Relaxed surfaces of CuAlCr4S8 (F-43m)

Miller indices refer to the conventional cell with roughly a = 10.0 Å. A slab's termination, or an adsorbate's site, needn't be the most stable one. Unless it was free, the lattice is the bulk crystal's, which may come from another functional.

A (210) slab (6 Al, 24 Cr, 6 Cu and 48 S atoms), relaxed in r2SCAN with the first 41 atoms held:
84
Lattice="9.9455 0 0 4.9727 11.0935 0 0 0 28.9105" pbc="T T F"
S 3.801 2.731 11.585
S 6.3 8.409 11.638
Cr 6.249 2.764 11.718
S 11.117 8.213 11.714
Cr 8.67 8.34 11.66
S 8.619 2.787 11.787
Cu 4.973 6.635 12.233
Cr 6.249 10.507 12.747
S 8.619 10.484 12.678
S 6.3 4.862 12.828
Cr 8.67 4.931 12.805
S 11.117 5.057 12.752
S 13.747 10.54 12.88
Al 2.486 3.305 13.344
S 8.774 7.163 13.808
S 1.171 1.552 13.936
S 6.3 1.747 13.86
Cr 8.67 1.678 13.883
Cr 11.221 7.196 13.941
S 3.646 7.219 14.01
Cu 9.945 11.068 14.455
S 8.619 3.822 14.901
Cr 6.249 3.846 14.97
Cr 13.642 9.363 15.028
S 6.144 9.49 14.974
S 3.801 3.879 15.103
S 11.272 9.294 15.05
Al 7.459 7.737 15.567
S 8.774 0.502 16.03
Cr 3.697 6.111 16.105
S 11.272 6.18 16.083
Cr 1.276 0.535 16.164
S 3.646 0.558 16.232
S 6.144 5.984 16.159
Cu 9.945 4.406 16.678
S 13.591 8.255 17.123
S 6.144 2.828 17.197
Cr 11.221 8.278 17.192
S 1.327 2.633 17.273
Cr 3.697 2.702 17.25
S 8.774 8.311 17.325
S 8.86 4.93 7.133
S 3.572 5.008 7.359
Cr 11.1 5.017 7.5
S 6.168 7.32 8.223
S 11.44 7.113 8.257
Cr 3.834 7.13 8.511
Al 7.442 5.477 8.759
Cu 9.693 7.889 9.162
S 13.719 9.403 9.276
S 6.126 3.778 9.47
S 11.368 3.945 9.486
Cr 3.805 4.066 9.5
S 8.469 9.596 9.453
Cr 6.125 9.298 9.553
Cu 10.236 2.3 10.409
S 1.368 0.395 10.542
S 6.131 0.62 10.495
S 3.663 6.093 10.536
S 8.78 6.125 10.597
Cr 11.258 6.078 10.573
Cr 3.775 0.466 10.695
Al 12.441 10.005 11.063
Al 7.464 1.044 17.886
S 3.781 4.925 18.231
Cr 8.745 10.629 18.249
Cr 6.218 4.912 18.342
S 8.588 4.91 18.364
S 11.105 10.411 18.402
S 6.356 10.645 18.356
Cu 5.279 8.734 18.501
S 3.609 1.585 19.346
Cr 1.232 1.741 19.364
Cr 8.746 6.929 19.408
S 6.365 7.061 19.431
S 11.079 7.217 19.402
S 8.788 1.583 19.628
Al 2.469 5.496 20.113
S 6.329 3.819 20.432
Cr 8.7 3.85 20.386
S 11.092 3.704 20.661
Cr 6.065 5.87 21.354
S 8.473 5.947 21.529
S 3.848 6.072 21.751

A (221) slab (8 Al, 32 Cr, 8 Cu and 64 S atoms, net moment 0.7 μB), relaxed in r2SCAN with the first 58 atoms held:
112
Lattice="7.0325 0 0 0 21.0429 0 0 0 29.8315" pbc="T T F"
Cu 3.516 12.844 11.559
S 3.516 8.728 11.857
S 0 8.866 11.888
Cr 1.804 3.517 11.982
Cr 5.228 3.517 11.982
S 3.516 19.181 12.048
S 0 19.308 12.111
Al 0 15.181 12.388
Cr 0 11.078 12.749
Cr 0 0.526 12.836
S 1.876 5.753 12.775
S 5.156 5.753 12.775
S 1.86 16.408 12.822
S 5.173 16.408 12.822
Cu 0 6.996 13.216
S 0 2.879 13.514
S 3.516 3.018 13.545
Cr 1.712 18.712 13.639
Cr 5.321 18.712 13.639
S 0 13.333 13.705
S 3.516 13.46 13.768
Al 3.516 9.333 14.045
Cr 3.516 5.23 14.406
S 1.64 20.948 14.433
S 5.393 20.948 14.433
S 1.657 10.559 14.48
S 5.376 10.559 14.48
Cr 3.516 15.721 14.493
Cu 3.516 1.148 14.873
S 3.516 18.074 15.171
S 0 18.212 15.202
Cr 1.804 12.863 15.296
Cr 5.228 12.863 15.296
S 3.516 7.485 15.362
S 0 7.612 15.425
Al 0 3.484 15.702
S 1.86 4.711 16.137
S 5.173 4.711 16.137
S 1.876 15.1 16.09
S 5.156 15.1 16.09
Cr 0 20.425 16.063
Cr 0 9.872 16.15
Cu 0 16.342 16.53
S 0 12.226 16.828
S 3.516 12.364 16.859
S 0 1.636 17.019
Cr 1.712 7.015 16.954
Cr 5.321 7.015 16.954
S 3.516 1.763 17.082
Al 3.516 18.679 17.359
S 1.64 9.251 17.747
S 5.393 9.251 17.747
Cr 3.516 14.576 17.72
Cr 3.516 4.024 17.807
S 1.657 19.906 17.794
S 5.376 19.906 17.794
Cu 3.516 10.494 18.187
S 3.516 6.377 18.485
S 3.516 15.977 7.204
S 1.658 12.993 7.827
S 5.375 12.993 7.827
Cr 3.516 18.213 8.165
Al 3.516 11.982 8.435
S 3.516 20.408 8.547
S 3.516 9.824 8.71
S 0 9.986 8.786
Cr 1.919 15.164 8.757
Cr 5.114 15.164 8.757
S 1.846 7.071 9.515
S 5.186 7.071 9.515
Cr 0 12.23 9.456
S 1.852 17.417 9.494
S 5.18 17.417 9.494
S 0 14.629 10.164
Cu 0 18.339 10.177
Cr 1.73 9.349 10.276
Cr 5.303 9.349 10.276
S 3.516 14.719 10.332
Al 0 6.232 10.374
S 0 4.028 10.47
S 3.516 4.116 10.459
Al 3.516 0.059 10.684
Cr 3.516 6.384 11.104
S 1.633 11.623 11.11
S 5.4 11.623 11.11
S 1.669 1.222 11.221
S 5.364 1.222 11.221
Cr 3.516 16.952 11.162
Cr 1.75 1.137 18.607
Cr 5.282 1.137 18.607
S 0 6.691 18.622
S 0 17.006 18.641
S 3.516 16.806 18.696
Al 0 12.799 19.069
Cu 0 4.647 19.339
Cr 0 9.022 19.285
S 1.793 3.407 19.421
S 5.239 3.407 19.421
S 1.869 14.044 19.459
S 5.163 14.044 19.459
Cr 0 19.275 19.454
S 0 0.5 20.134
Cr 1.609 16.257 20.074
Cr 5.423 16.257 20.074
S 3.516 0.693 20.205
S 0 10.986 20.372
Cr 3.516 2.884 20.787
Cu 3.516 19.725 21.02
S 1.713 18.504 21.066
S 5.32 18.504 21.066
S 0 15.7 21.737
Cr 0 17.851 22.39
